Relaxed structures from a DFT study of C on Ga's site at the As core of the 90° Shockley partial in GaAs (F-43m)

They can include metastable forms and reference structures, such as a clean host or a free molecule. Learned potentials proposed many of the starting structures, and made any amorphous part.

The host after the guest has left (288 As and 288 Ga atoms), relaxed in r2SCAN:
576
Lattice="19.6274 -19.6999 0.0151 21.968 19.6999 -0.0305 0 0 16.0337" pbc="T T T"
As 24.883 -10.238 0.007
Ga 20.291 -9.444 0.004
Ga 27.186 -9.442 0.001
As 20.334 -6.986 0.013
As 27.208 -6.995 0.025
Ga 22.652 -6.156 0.018
Ga 29.512 -6.226 0.045
Ga 8.605 -6.115 0.003
As 8.514 -3.659 0.002
As 15.845 -3.693 -0.001
As 22.773 -3.699 0.027
Ga 18.207 -2.879 0.013
Ga 25.087 -2.859 0.032
As 18.546 -0.435 0.015
As 25.367 -0.406 0.037
Ga 7.913 0.396 0.046
Ga 20.865 0.413 0.009
Ga 27.677 0.447 0.032
As 21.142 2.862 0.017
As 28.094 2.878 0.045
As 14.363 2.991 -0.002
Ga 16.648 3.733 0.012
Ga 23.467 3.706 0.025
As 30.568 6.13 0.039
As 16.718 6.167 0.013
As 23.583 6.162 0.011
Ga 19.011 6.974 0.007
Ga 25.907 6.989 0.019
As 12.138 9.401 -0.003
As 19.034 9.42 0
As 25.949 9.447 -0.003
Ga 14.443 10.165 0.034
Ga 21.328 10.257 -0.011
Ga 28.275 10.27 0.002
As 28.254 12.732 -0.022
As 29.567 -3.776 0.079
As 3.446 -0.415 0.053
Ga 30.484 3.657 0.106
As 14.427 12.597 0.078
Ga 31.867 -3.069 0.214
Ga 13.9 0.607 0.276
As 32.263 -0.663 0.642
Ga 11.652 0.6 1.305
As 34.609 -0.618 1.634
As 12.255 -3.572 1.847
As 16.956 -16.829 1.948
Ga 12.191 -6.054 1.934
Ga 35.083 -3.029 1.944
Ga 39.195 0.414 1.851
As 10.971 2.922 1.895
Ga 8.706 7.006 1.95
As 20.007 15.978 1.931
Ga 22.284 16.819 1.937
As 21.908 19.27 1.912
Ga 19.27 -15.996 1.974
As 19.161 -13.543 1.99
As 26.047 -13.508 1.987
Ga 14.46 -12.759 1.99
Ga 21.471 -12.722 1.998
As 14.467 -10.274 1.992
As 21.441 -10.267 2.006
As 28.311 -10.262 2
Ga 30.622 -9.521 2.016
Ga 9.822 -9.391 2.013
Ga 16.804 -9.444 2.005
Ga 23.744 -9.438 2.014
As 30.615 -7.095 2.032
As 16.85 -6.975 2.018
As 23.776 -6.986 2.022
As 9.839 -6.899 2.002
Ga 19.188 -6.162 2.02
Ga 26.08 -6.176 2.026
As 5.034 -3.666 2.002
As 19.317 -3.703 2.034
As 26.167 -3.72 2.036
Ga 21.652 -2.866 2.032
Ga 7.356 -2.79 2.047
Ga 14.701 -2.817 1.984
As 28.698 -0.461 2.032
As 21.931 -0.415 2.044
Ga 4.651 0.423 2.039
Ga 24.255 0.439 2.037
As 4.239 2.871 1.978
As 17.723 2.852 2.018
As 24.608 2.882 2.038
Ga 34.103 3.552 1.965
Ga 20.024 3.683 2.027
Ga 6.494 3.752 1.951
Ga 13.214 3.809 1.976
As 20.135 6.139 2.013
As 34.087 6.058 1.965
As 13.273 6.228 2.01
As 27.072 6.166 2.03
Ga 15.583 6.958 2.02
Ga 22.439 6.981 2.016
As 15.595 9.39 2.032
As 22.48 9.44 1.998
As 29.462 9.448 2.01
Ga 17.881 10.221 2.003
Ga 24.791 10.275 1.999
As 17.846 12.669 1.987
As 24.77 12.735 1.978
Ga 20.123 13.521 1.968
Ga 27.087 13.574 1.985
Ga 32.904 -6.331 2.112
Ga 28.463 -2.921 2.061
As 15.224 -0.407 2.071
Ga 17.517 0.396 2.051
As 31.661 2.748 2.111
Ga 26.966 3.705 2.062
Ga 29.42 6.967 2.051
As 32.86 -3.901 2.232
As 7.034 -0.338 2.189
Ga 30.966 0.364 2.435
As 11.767 -0.366 3.637
As 38.071 -0.437 3.833
Ga 35.69 0.407 3.766
Ga 11.205 -2.755 3.908
Ga 1.102 0.418 3.929
As 35.402 2.848 3.935
Ga 37.742 3.69 3.926
Ga 9.86 3.798 3.923
As 9.849 6.23 3.947
As 23.462 15.99 3.945
Ga 18.855 16.813 3.926
As 20.43 -16.826 3.976
Ga 22.726 -15.998 3.997
As 15.673 -13.551 3.986
As 22.617 -13.548 4.002
Ga 17.998 -12.725 3.995
Ga 24.91 -12.725 4.005
As 10.986 -10.265 4.009
As 17.976 -10.266 4.004
As 24.87 -10.278 4.014
Ga 27.166 -9.481 4.01
Ga 13.311 -9.393 3.99
Ga 20.297 -9.446 4.011
As 20.34 -6.989 4.02
As 27.166 -7.047 4.028
As 13.335 -6.904 3.975
Ga 29.474 -6.336 4.033
Ga 22.653 -6.158 4.026
Ga 15.694 -6.117 4.021
Ga 8.684 -6 4.013
As 29.461 -3.92 4.038
As 36.239 -3.769 3.964
As 15.794 -3.651 4.038
As 22.773 -3.703 4.035
As 8.711 -3.493 4.016
Ga 3.79 -2.872 3.988
Ga 18.179 -2.86 4.04
Ga 25.084 -2.875 4.042
As 3.428 -0.42 3.978
As 25.339 -0.42 4.046
Ga 27.635 0.407 4.015
As 14.287 2.861 3.966
As 21.152 2.863 4.036
As 7.575 2.998 3.981
Ga 16.585 3.662 4.016
Ga 23.476 3.707 4.043
As 16.69 6.115 4.02
As 23.595 6.168 4.023
Ga 18.987 6.943 4.013
Ga 32.937 6.941 3.985
Ga 12.141 7.008 4.013
Ga 25.92 7.003 4.028
As 12.136 9.435 4.023
As 19.023 9.395 3.999
As 25.972 9.47 4.005
Ga 14.449 10.171 4.038
Ga 21.315 10.246 3.997
Ga 28.304 10.313 4.006
As 21.282 12.703 3.972
As 28.314 12.794 3.986
Ga 16.696 13.475 3.987
Ga 23.58 13.536 3.973
As 18.526 -0.417 4.11
Ga 14.066 0.387 4.058
Ga 20.868 0.413 4.085
As 28.137 2.835 4.063
Ga 30.56 3.606 4.124
As 30.593 6.096 4.063
As 14.439 12.6 4.07
Ga 31.676 -3.058 4.232
Ga 8.077 0.609 4.275
As 31.152 -0.654 4.748
Ga 10.313 0.597 5.322
As 34.806 -0.488 5.816
Ga 39.266 0.42 5.849
As 28.893 -0.609 5.854
As 10.94 2.921 5.906
As 20.021 15.98 5.933
Ga 22.299 16.825 5.946
As 21.985 19.284 5.913
As 16.957 -16.828 5.964
Ga 19.27 -15.999 5.984
As 19.163 -13.543 6.002
As 26.045 -13.504 6.024
Ga 14.513 -12.704 5.994
Ga 21.473 -12.725 6.01
As 21.441 -10.269 6.018
As 28.315 -10.26 6.014
As 14.494 -10.236 5.991
Ga 30.617 -9.485 6.044
Ga 9.824 -9.392 6.014
Ga 16.828 -9.426 6.008
Ga 23.743 -9.443 6.018
As 16.872 -6.967 6.011
As 23.772 -6.993 6.031
As 9.838 -6.902 6.015
Ga 19.208 -6.155 6.026
Ga 26.077 -6.198 6.036
Ga 12.187 -6.055 6
As 5.005 -3.692 5.988
As 19.343 -3.701 6.032
As 12.241 -3.569 6.002
Ga 28.447 -3.015 6.031
Ga 35.097 -2.955 5.959
Ga 21.683 -2.866 6.05
Ga 7.314 -2.809 5.995
Ga 4.466 0.414 6.019
As 17.697 2.85 6.03
As 4.229 2.877 5.991
As 24.63 2.883 6.05
Ga 13.232 3.706 5.979
Ga 20.011 3.676 6.031
Ga 26.985 3.697 6.046
Ga 34.237 3.689 5.994
Ga 6.496 3.755 6.009
As 20.127 6.134 6.019
As 13.258 6.156 6.003
As 27.082 6.161 6.033
As 34.159 6.152 5.983
Ga 15.561 6.935 6.021
Ga 8.711 7 5.969
Ga 22.433 6.976 6.02
Ga 29.425 6.974 6.044
As 15.588 9.374 6.033
As 22.474 9.434 6.002
As 29.463 9.452 6.013
Ga 17.879 10.202 5.998
Ga 24.785 10.267 6.002
As 17.857 12.649 5.971
As 24.757 12.724 5.979
Ga 20.13 13.521 5.972
Ga 27.072 13.556 5.979
As 30.614 -7.053 6.059
Ga 32.916 -6.312 6.08
As 32.893 -3.878 6.144
As 26.149 -3.75 6.052
Ga 14.656 -2.789 6.064
As 6.749 -0.4 6.073
As 22.023 -0.42 6.072
Ga 17.334 0.406 6.103
Ga 24.352 0.434 6.088
As 31.913 2.824 6.131
As 14.94 -0.34 6.212
Ga 32.594 0.444 6.366
As 10.198 -0.389 7.632
Ga 35.98 0.394 7.755
As 36.272 -3.827 7.925
Ga 10.823 -2.776 7.905
As 38.263 -0.443 7.887
Ga 9.872 3.769 7.926
Ga 18.879 16.79 7.94
As 20.428 -16.824 7.994
Ga 22.722 -15.995 8.007
As 15.687 -13.533 8.001
As 22.627 -13.537 8.016
Ga 18.009 -12.71 8.01
Ga 24.91 -12.676 8.016
As 10.991 -10.249 8.021
As 17.983 -10.25 8.018
As 24.889 -10.231 8.024
Ga 13.326 -9.415 8.001
Ga 20.305 -9.432 8.025
Ga 27.194 -9.43 8.019
As 20.351 -6.973 8.035
As 27.222 -6.98 8.041
As 13.37 -6.943 7.983
Ga 8.604 -6.114 8.019
Ga 15.721 -6.142 8.019
Ga 22.671 -6.146 8.043
As 8.51 -3.658 8.018
As 15.853 -3.687 8.021
Ga 3.819 -2.861 8.004
Ga 18.216 -2.873 8.04
As 18.563 -0.431 8.046
As 25.605 -0.417 8.028
Ga 1.118 0.419 7.991
As 35.452 2.82 7.971
As 7.627 2.879 7.99
As 21.148 2.864 8.038
As 28.21 2.863 8.03
As 14.359 2.99 8.016
Ga 16.642 3.736 8.03
Ga 23.474 3.706 8.042
Ga 37.76 3.708 7.96
As 30.612 6.11 8.039
As 9.841 6.204 7.969
As 16.715 6.169 8.029
As 23.585 6.162 8.028
Ga 12.138 6.98 8.005
Ga 19.008 6.976 8.019
Ga 25.911 6.985 8.028
Ga 32.949 6.962 7.994
As 12.136 9.415 8.023
As 19.035 9.42 8.006
As 25.95 9.445 8.01
Ga 14.444 10.172 8.034
Ga 21.326 10.26 8.003
Ga 28.275 10.272 8.012
As 21.293 12.715 7.98
As 28.252 12.734 7.992
Ga 16.713 13.432 7.97
Ga 23.592 13.547 7.983
As 23.483 16.001 7.957
Ga 29.526 -6.191 8.063
As 22.81 -3.686 8.056
As 29.589 -3.729 8.071
Ga 25.139 -2.854 8.069
As 3.456 -0.412 8.064
Ga 7.904 0.397 8.061
Ga 20.891 0.413 8.053
Ga 28.033 0.414 8.066
Ga 30.606 3.623 8.098
As 14.434 12.604 8.056
Ga 31.91 -3.04 8.203
Ga 13.891 0.608 8.295
As 32.53 -0.645 8.606
Ga 11.644 0.601 9.321
As 34.814 -0.674 9.604
As 12.252 -3.57 9.864
Ga 35.165 -3.093 9.945
Ga 39.305 0.431 9.912
As 10.968 2.924 9.912
As 16.978 -16.821 9.987
Ga 19.285 -15.984 10.004
As 19.174 -13.532 10.013
As 26.05 -13.501 10.006
Ga 14.483 -12.738 10.008
Ga 21.483 -12.71 10.019
As 14.48 -10.258 10.012
As 21.457 -10.254 10.026
As 28.314 -10.248 10.021
Ga 30.619 -9.49 10.041
Ga 9.824 -9.386 10.03
Ga 16.816 -9.431 10.024
Ga 23.762 -9.419 10.034
As 16.862 -6.964 10.037
As 23.808 -6.964 10.044
As 9.838 -6.895 10.019
Ga 19.202 -6.151 10.04
Ga 12.19 -6.051 9.951
Ga 26.117 -6.144 10.05
As 5.03 -3.665 10.02
Ga 14.698 -2.815 10.001
Ga 24.416 0.423 10.037
As 4.238 2.875 9.998
As 17.721 2.857 10.034
As 24.644 2.878 10.035
Ga 34.172 3.592 9.988
Ga 20.022 3.692 10.039
Ga 27.003 3.684 10.04
Ga 6.493 3.756 9.97
Ga 13.211 3.81 9.992
As 20.132 6.146 10.027
As 34.117 6.087 9.987
As 13.272 6.229 10.026
As 27.088 6.152 10.025
Ga 8.707 7.017 9.97
Ga 15.579 6.964 10.033
Ga 22.437 6.986 10.028
Ga 29.431 6.967 10.038
As 15.592 9.397 10.04
As 22.477 9.444 10.012
As 29.465 9.449 10.013
Ga 17.885 10.208 10.01
Ga 24.79 10.277 10.011
As 17.858 12.65 9.983
As 24.767 12.737 9.993
Ga 20.132 13.511 9.985
Ga 27.085 13.575 10
As 20.026 15.965 9.95
Ga 22.3 16.814 9.959
As 21.981 19.272 9.954
As 30.619 -7.054 10.062
Ga 32.929 -6.356 10.099
As 19.342 -3.692 10.054
As 26.249 -3.683 10.073
Ga 21.685 -2.855 10.055
Ga 28.568 -2.874 10.101
Ga 7.352 -2.79 10.065
As 15.218 -0.405 10.084
As 22.037 -0.409 10.05
Ga 4.648 0.426 10.062
Ga 17.51 0.401 10.065
As 32.931 -3.94 10.188
As 29.033 -0.433 10.171
As 7.031 -0.338 10.207
As 31.745 2.828 10.162
Ga 31.396 0.411 10.455
As 11.762 -0.366 11.651
Ga 35.762 0.373 11.712
As 38.125 -0.445 11.848
Ga 11.202 -2.754 11.925
Ga 9.859 3.798 11.939
Ga 18.878 16.799 11.946
As 20.442 -16.822 12.005
Ga 22.736 -15.988 12.02
As 15.669 -13.558 12.008
As 22.629 -13.535 12.023
Ga 17.997 -12.725 12.016
Ga 24.922 -12.704 12.025
As 10.987 -10.261 12.027
As 17.98 -10.265 12.022
As 24.894 -10.25 12.034
Ga 13.311 -9.391 12.008
Ga 20.303 -9.44 12.03
Ga 27.191 -9.436 12.032
As 20.355 -6.982 12.037
As 13.336 -6.903 11.992
Ga 15.694 -6.115 12.037
Ga 22.672 -6.143 12.045
Ga 8.682 -5.999 12.03
As 36.288 -3.845 11.965
As 8.708 -3.492 12.033
Ga 3.791 -2.875 12.012
Ga 18.18 -2.857 12.047
As 3.442 -0.421 12.014
Ga 1.124 0.422 11.98
As 35.4 2.805 11.967
As 14.287 2.861 11.98
As 21.158 2.866 12.038
As 7.574 2.997 11.998
Ga 16.584 3.669 12.03
Ga 23.486 3.706 12.038
Ga 37.736 3.683 11.959
As 16.687 6.122 12.036
As 9.848 6.23 11.963
As 23.597 6.167 12.027
Ga 18.986 6.947 12.03
Ga 32.935 6.946 11.999
Ga 12.14 7.008 12.027
Ga 25.924 6.998 12.025
As 12.136 9.435 12.036
As 19.02 9.399 12.019
As 25.973 9.466 12.011
Ga 21.314 10.244 12.015
Ga 28.303 10.31 12.014
As 21.281 12.7 11.996
As 28.313 12.793 11.999
Ga 16.721 13.418 11.995
Ga 23.58 13.533 11.994
As 23.463 15.987 11.973
As 27.219 -6.986 12.055
Ga 29.525 -6.217 12.075
As 29.59 -3.762 12.113
As 22.816 -3.687 12.053
As 15.795 -3.65 12.051
Ga 25.14 -2.849 12.072
As 18.537 -0.414 12.106
As 25.492 -0.403 12.079
Ga 14.061 0.388 12.07
Ga 20.885 0.414 12.061
Ga 27.84 0.441 12.122
As 28.134 2.883 12.079
Ga 30.514 3.669 12.135
As 30.584 6.138 12.065
Ga 14.451 10.167 12.054
As 14.444 12.59 12.083
Ga 31.898 -3.078 12.229
Ga 8.075 0.608 12.294
As 32.365 -0.67 12.592
Ga 10.313 0.596 13.339
As 34.685 -0.664 13.604
Ga 35.125 -3.078 13.947
Ga 39.236 0.411 13.889
As 10.941 2.919 13.921
As 21.964 19.281 13.948
As 16.956 -16.834 13.987
Ga 19.272 -15.997 14.007
As 19.163 -13.542 14.021
As 26.046 -13.504 14.041
Ga 14.466 -12.751 14.008
Ga 21.475 -12.718 14.028
As 14.472 -10.27 14.006
As 21.449 -10.26 14.035
As 28.314 -10.262 14.031
Ga 9.822 -9.392 14.031
Ga 16.809 -9.446 14.023
Ga 23.754 -9.424 14.035
As 16.861 -6.982 14.025
As 23.797 -6.968 14.049
As 9.837 -6.902 14.031
Ga 19.198 -6.164 14.036
Ga 12.186 -6.056 14.016
As 5.007 -3.697 14.009
As 19.335 -3.708 14.038
As 12.241 -3.57 14.017
Ga 21.672 -2.869 14.047
Ga 7.315 -2.811 14.015
Ga 24.315 0.439 14.047
As 4.235 2.877 14.012
As 17.701 2.852 14.04
Ga 34.118 3.573 13.996
Ga 13.234 3.703 13.993
Ga 20.016 3.677 14.038
Ga 6.5 3.755 14.027
As 20.129 6.135 14.034
As 34.098 6.072 13.994
As 13.26 6.153 14.015
As 27.068 6.18 14.044
Ga 15.562 6.938 14.041
Ga 8.711 6.998 13.984
Ga 22.437 6.972 14.032
As 22.475 9.431 14.019
As 29.457 9.463 14.028
Ga 17.879 10.198 14.026
Ga 24.788 10.26 14.016
As 17.854 12.643 14.01
As 24.758 12.718 13.998
Ga 20.126 13.517 13.997
Ga 27.074 13.55 13.997
As 20.016 15.976 13.967
Ga 22.295 16.823 13.974
Ga 30.614 -9.493 14.055
As 30.616 -7.064 14.077
Ga 32.925 -6.367 14.118
Ga 26.105 -6.147 14.058
As 26.226 -3.689 14.081
Ga 28.537 -2.87 14.116
Ga 14.655 -2.789 14.077
As 6.754 -0.402 14.099
As 21.999 -0.421 14.053
Ga 4.473 0.414 14.05
Ga 17.336 0.407 14.102
As 24.611 2.888 14.053
Ga 26.955 3.725 14.068
Ga 29.411 6.99 14.059
As 15.586 9.377 14.057
As 32.912 -3.953 14.218
As 28.92 -0.424 14.177
As 14.941 -0.34 14.22
As 31.692 2.804 14.16
Ga 31.291 0.381 14.488
As 10.207 -0.389 15.65
Ga 35.691 0.364 15.738
As 38.069 -0.449 15.849
Ga 10.827 -2.777 15.922
Ga 9.875 3.765 15.942
As 20.431 -16.828 16.01
Ga 22.723 -15.997 16.024
As 15.655 -13.558 16.013
As 22.624 -13.541 16.031
Ga 17.986 -12.727 16.023
Ga 24.907 -12.681 16.032
As 10.98 -10.266 16.035
As 17.967 -10.266 16.031
Ga 13.314 -9.428 16.015
As 13.364 -6.954 15.997
Ga 15.714 -6.15 16.032
As 36.242 -3.818 15.985
Ga 3.817 -2.864 16.023
Ga 1.104 0.414 16.014
As 35.378 2.802 15.964
As 7.631 2.877 16.007
Ga 37.719 3.681 15.96
As 9.843 6.2 15.983
Ga 32.919 6.94 16.008
Ga 12.141 6.97 16.017
As 21.291 12.712 16.003
Ga 16.699 13.438 16.007
Ga 23.591 13.542 16.002
As 23.481 15.997 15.979
Ga 18.845 16.8 15.958
